Relaxed point defects in Pb2SbI (R-3m)

Each is one defect in a periodic cell, named by the atoms that it adds and removes. Nearby atoms may have rearranged, and its site needn't be the most stable one. Unless it was free, the lattice is the bulk crystal's, which may come from another functional.

One interstitial Al atom (AlI12Pb24Sb12, charge +1, atomic moments summing to 0.8 μB), loosely relaxed in r2SCAN+rVV10:
49
Lattice="-9.2028 2.6566 -7.7628 -2.3007 -9.2981 -7.7628 -11.5035 1.3283 7.7628" pbc="T T T"
I -11.511 -3.978 -11.63
Pb -11.647 -6.718 -9.517
Pb -6.922 -6.625 -9.405
Pb -13.776 -2.663 -9.362
Pb -9.204 -2.662 -9.38
Sb -9.322 -5.373 -7.875
Sb -13.823 -5.337 -7.755
Sb -18.396 -5.239 -7.824
Sb -2.317 -9.293 -7.747
Sb -11.485 -1.337 -7.74
Pb -9.224 -8 -6.151
Pb -9.133 -0.02 -6.17
Pb -4.574 -7.926 -6.121
Pb -20.705 -3.986 -6.12
Pb -11.541 -4.021 -6.099
Pb -16.087 -3.941 -6.135
Pb -13.778 0.032 -6.122
Pb -7.299 -4.179 -5.99
I -11.523 -6.695 -3.889
I -6.858 -6.725 -3.909
I -16.073 -6.589 -3.852
I -18.483 -2.672 -3.929
I -13.728 -2.703 -3.92
I -9.258 -2.595 -3.866
I -11.526 1.303 -3.942
I -6.945 1.335 -3.885
I -16.12 1.416 -3.923
I -4.692 -2.653 -3.777
Pb -16.078 -1.345 -2.055
Pb -9.056 -5.262 -1.806
Pb -2.294 -1.343 -1.669
Pb -13.76 -5.316 -1.596
Pb -11.525 -1.327 -1.606
Pb -6.906 -1.281 -1.588
Pb -13.798 2.626 -1.623
Pb -18.42 2.655 -1.582
Sb -11.383 -4.047 -0.097
Sb -6.895 -3.961 -0.016
Sb -16.118 -3.881 0.012
Sb -18.27 -0.116 0.039
Sb -13.91 -0.052 0.016
Sb -9.264 0.009 0.014
Sb -4.572 0.029 0.002
Al -16.073 -1.388 1.149
Pb -9.174 -2.66 1.654
Pb -11.515 1.323 1.686
Pb -13.437 -2.765 1.767
Pb -16.06 1.66 1.807
I -11.448 -1.314 3.937

One interstitial Al atom (AlI12Pb24Sb12, charge -1), loosely relaxed in r2SCAN+rVV10:
49
Lattice="-9.2028 2.6566 -7.7628 -2.3007 -9.2981 -7.7628 -11.5035 1.3283 7.7628" pbc="T T T"
I -11.465 -4.036 -11.635
Pb -11.604 -6.681 -9.49
Pb -6.974 -6.61 -9.435
Pb -13.778 -2.732 -9.369
Pb -9.143 -2.633 -9.365
Sb -9.344 -5.354 -7.867
Sb -11.492 -1.257 -7.878
Sb -18.313 -5.273 -7.75
Sb -4.766 -5.269 -7.752
Sb -13.813 -5.392 -7.692
Sb -6.803 -1.345 -7.665
Pb -9.134 -7.965 -6.204
Pb -4.63 -7.968 -6.175
Pb -20.654 -3.921 -6.202
Pb -16.07 -3.889 -6.153
Pb -9.197 0.022 -6.181
Pb -7.133 -4.077 -6.133
Pb -11.52 -3.965 -6.129
Pb -13.739 0.048 -6.118
I -6.879 -6.752 -3.927
I -18.429 -2.655 -3.914
I -13.737 -2.598 -3.902
I -9.304 -2.61 -3.892
I -11.507 1.331 -3.933
I -16.025 1.394 -3.871
I -7.007 1.381 -3.939
I -11.446 -6.599 -3.84
I -15.928 -6.206 -3.781
I -5.145 -2.983 -3.802
Pb -2.216 -1.281 -1.898
Pb -9.058 -5.268 -1.676
Pb -16.117 -1.33 -1.701
Pb -11.538 -1.27 -1.583
Pb -6.968 -1.285 -1.64
Pb -13.801 2.564 -1.571
Pb -18.331 2.661 -1.592
Pb -13.786 -5.173 -1.521
Sb -4.526 -0.033 -0.162
Sb -13.81 -7.942 -0.089
Sb -11.274 -3.923 -0.045
Sb -6.773 -3.901 -0.05
Sb -13.87 -0.071 0.118
Sb -9.259 0.053 0.073
Pb -13.789 -3.002 1.643
Pb -9.055 -2.661 1.636
Pb -11.493 1.352 1.795
Pb -16.124 1.464 1.843
Al -14.205 -0.504 2.985
I -11.121 -1.408 3.931

One interstitial Al atom (AlI12Pb24Sb12, atomic moments summing to 0.4 μB), loosely relaxed in r2SCAN+rVV10:
49
Lattice="-9.2028 2.6566 -7.7628 -2.3007 -9.2981 -7.7628 -11.5035 1.3283 7.7628" pbc="T T T"
I -11.471 -4.039 -11.649
Pb -11.584 -6.672 -9.478
Pb -6.946 -6.632 -9.439
Pb -13.79 -2.721 -9.401
Pb -9.179 -2.655 -9.402
Sb -11.499 -1.281 -7.852
Sb -9.305 -5.356 -7.848
Sb -18.321 -5.281 -7.762
Sb -4.654 -5.294 -7.77
Sb -13.799 -5.359 -7.703
Sb -6.85 -1.348 -7.709
Pb -9.163 -7.965 -6.15
Pb -4.604 -7.982 -6.154
Pb -7.044 -4.069 -6.168
Pb -20.635 -3.935 -6.169
Pb -9.213 0.014 -6.157
Pb -11.493 -3.951 -6.122
Pb -16.076 -3.897 -6.135
Pb -13.78 0.023 -6.124
I -6.881 -6.735 -3.905
I -11.45 -6.614 -3.863
I -18.403 -2.65 -3.891
I -13.748 -2.611 -3.895
I -9.264 -2.62 -3.898
I -11.511 1.321 -3.934
I -16.045 1.37 -3.883
I -6.969 1.377 -3.909
I -15.987 -6.301 -3.826
I -5.107 -2.956 -3.812
Pb -2.243 -1.288 -1.762
Pb -9.116 -5.28 -1.714
Pb -16.107 -1.32 -1.674
Pb -13.772 -5.24 -1.631
Pb -11.532 -1.264 -1.599
Pb -6.956 -1.285 -1.644
Pb -13.769 2.588 -1.59
Pb -18.333 2.65 -1.617
Sb -13.782 -7.951 -0.061
Sb -6.827 -3.932 -0.063
Sb -4.554 -0.02 -0.1
Sb -11.387 -3.933 -0.025
Sb -13.842 -0.042 0.141
Sb -9.241 0.039 0.056
Pb -9.105 -2.663 1.636
Pb -13.784 -2.905 1.675
Pb -11.437 1.378 1.747
Pb -16.203 1.458 1.761
Al -14.16 -0.334 3.056
I -11.174 -1.392 3.921

One interstitial Al atom (AlI23Pb46Sb23, charge +3), relaxed in r2SCAN+rVV10:
93
Lattice="0 2.6566 15.5255 13.8042 -2.6566 7.7628 11.5035 11.9548 0" pbc="T T T"
Pb 11.519 9.321 1.596
Pb 2.283 1.365 1.655
I 9.194 2.685 3.848
I 6.849 -1.26 3.884
I 4.586 2.686 3.864
I 6.901 6.707 3.885
I 11.483 6.683 3.868
I 13.783 10.643 3.867
Pb 4.579 0.031 6.109
Pb 9.219 0.037 6.116
Pb 6.908 4.008 6.061
Pb 11.508 3.984 6.061
Pb 16.148 3.959 6.09
Pb 13.909 7.911 6.063
Pb 9.276 8.002 6.09
Pb 18.418 8.012 6.127
Pb 11.516 11.917 6.131
Sb 6.881 1.359 7.726
Sb 11.514 1.361 7.74
Sb 4.595 5.334 7.735
Sb 13.814 5.288 7.71
Sb 18.416 5.339 7.719
Sb 9.189 5.362 7.721
Sb 11.627 9.243 7.699
Sb 16.121 9.314 7.733
Sb 20.721 9.325 7.729
Sb 2.259 1.343 7.773
Sb 16.126 1.346 7.763
Pb 9.175 2.698 9.336
Pb 11.514 -1.29 9.363
Pb 4.577 2.67 9.397
Pb 13.803 2.657 9.405
Pb 18.384 2.733 9.421
Pb 6.869 6.635 9.405
Pb 11.525 6.58 9.376
Pb 16.072 6.643 9.358
Pb 20.711 6.66 9.355
Pb 13.868 10.647 9.422
Pb 18.405 10.666 9.365
Pb 9.557 10.422 9.52
I 9.201 0.077 11.592
I 11.462 3.948 11.632
I 2.262 3.979 11.597
I 6.898 3.988 11.622
I 9.228 7.942 11.625
I 18.358 7.943 11.575
I 13.849 7.976 11.639
I 23.091 7.957 11.57
I 11.552 11.975 11.634
I 16.147 11.952 11.632
I 13.779 0.001 11.65
I 16.118 4.017 11.653
Pb 20.719 9.286 13.399
Pb 13.677 5.228 13.79
Pb 9.174 5.433 13.84
Pb 11.445 1.325 13.884
Pb 16.089 1.316 13.852
Pb 6.955 1.375 13.883
Pb 4.607 5.293 13.875
Pb 18.358 5.326 13.871
Pb 6.926 9.296 13.882
Pb 11.566 9.32 13.863
Pb 16.131 9.25 13.872
Pb 13.864 13.292 13.859
Sb 15.958 6.579 15.434
Sb 13.76 2.626 15.509
Sb 4.618 2.653 15.536
Sb 9.195 2.795 15.465
Sb 6.871 6.683 15.511
Sb 11.479 6.669 15.494
Sb 20.712 6.776 15.535
Sb 9.225 10.644 15.481
Sb 13.855 10.637 15.503
Sb 18.526 10.583 15.541
Sb 22.864 10.556 15.562
Al 20.676 9.293 16.549
Pb 16.044 3.935 17.146
Pb 13.758 0.005 17.196
Pb 6.849 4.071 17.19
Pb 11.514 4.069 17.177
Pb 18.022 7.743 17.247
Pb 9.164 8.016 17.169
Pb 13.717 8.004 17.162
Pb 16.084 11.979 17.204
Pb 9.176 0.444 17.305
I 20.705 9.299 19.253
I 11.521 1.378 19.399
I 13.799 5.334 19.373
I 18.404 5.28 19.383
I 16.083 9.313 19.384
Pb 13.841 2.699 21.633
Pb 23.065 10.668 21.651
Sb 13.832 0.025 23.255

One interstitial Al atom (AlI23Pb46Sb23, charge +2, atomic moments summing to 0.5 μB), relaxed in r2SCAN+rVV10:
93
Lattice="0 2.6566 15.5255 13.8042 -2.6566 7.7628 11.5035 11.9548 0" pbc="T T T"
Pb 11.516 9.325 1.625
Pb 2.273 1.348 1.666
I 6.83 -1.294 3.908
I 4.589 2.669 3.886
I 9.185 2.663 3.865
I 6.894 6.676 3.866
I 11.487 6.667 3.865
I 13.797 10.631 3.871
Pb 4.567 0.017 6.124
Pb 9.208 0.015 6.132
Pb 16.121 3.947 6.118
Pb 6.898 4.003 6.079
Pb 11.495 3.988 6.074
Pb 13.885 7.922 6.096
Pb 9.25 7.979 6.09
Pb 11.504 11.936 6.142
Pb 18.424 7.994 6.167
Sb 6.871 1.355 7.734
Sb 11.498 1.358 7.747
Sb 4.587 5.327 7.744
Sb 13.789 5.293 7.729
Sb 9.186 5.353 7.729
Sb 11.574 9.26 7.714
Sb 13.821 -2.631 7.764
Sb 2.251 1.344 7.782
Sb 16.098 1.336 7.775
Sb 18.377 5.326 7.764
Sb 16.093 9.32 7.771
Sb 20.702 9.334 7.791
Pb 11.511 -1.279 9.395
Pb 4.569 2.674 9.41
Pb 9.163 2.696 9.355
Pb 13.783 2.66 9.417
Pb 18.36 2.706 9.439
Pb 11.497 6.595 9.391
Pb 6.865 6.666 9.374
Pb 16.039 6.655 9.388
Pb 20.684 6.653 9.383
Pb 13.824 10.649 9.431
Pb 18.375 10.676 9.399
Pb 9.466 10.448 9.512
I 13.785 0.011 11.649
I 9.191 0.092 11.594
I 2.246 3.981 11.603
I 6.879 4.028 11.609
I 11.462 3.968 11.634
I 18.335 7.942 11.579
I 23.083 7.95 11.57
I 9.18 7.956 11.634
I 13.799 7.985 11.641
I 16.1 11.978 11.634
I 16.093 4.002 11.658
I 11.491 11.997 11.652
Pb 20.713 9.283 13.441
Pb 13.693 5.25 13.819
Pb 11.459 1.324 13.887
Pb 16.094 1.315 13.869
Pb 6.906 1.387 13.857
Pb 4.585 5.295 13.896
Pb 18.372 5.302 13.871
Pb 9.156 5.416 13.873
Pb 6.903 9.333 13.92
Pb 11.526 9.328 13.873
Pb 16.097 9.275 13.854
Pb 13.832 13.301 13.877
Sb 13.769 2.641 15.514
Sb 4.599 2.653 15.541
Sb 9.181 2.747 15.476
Sb 16.008 6.612 15.456
Sb 6.856 6.67 15.534
Sb 11.476 6.667 15.498
Sb 20.705 6.757 15.48
Sb 9.217 10.634 15.533
Sb 13.83 10.633 15.504
Sb 18.484 10.612 15.457
Sb 22.846 10.557 15.536
Al 20.619 9.298 16.645
Pb 16.05 3.959 17.149
Pb 13.722 -0.002 17.163
Pb 6.843 4.057 17.184
Pb 11.498 4.05 17.167
Pb 9.161 7.994 17.182
Pb 13.726 7.997 17.16
Pb 16.101 11.95 17.163
Pb 9.132 0.37 17.309
Pb 18.087 7.796 17.28
I 11.494 1.347 19.398
I 13.794 5.326 19.382
I 18.406 5.301 19.395
I 16.077 9.315 19.404
I 20.744 9.332 19.541
Pb 13.825 2.679 21.647
Pb 23.013 10.648 21.694
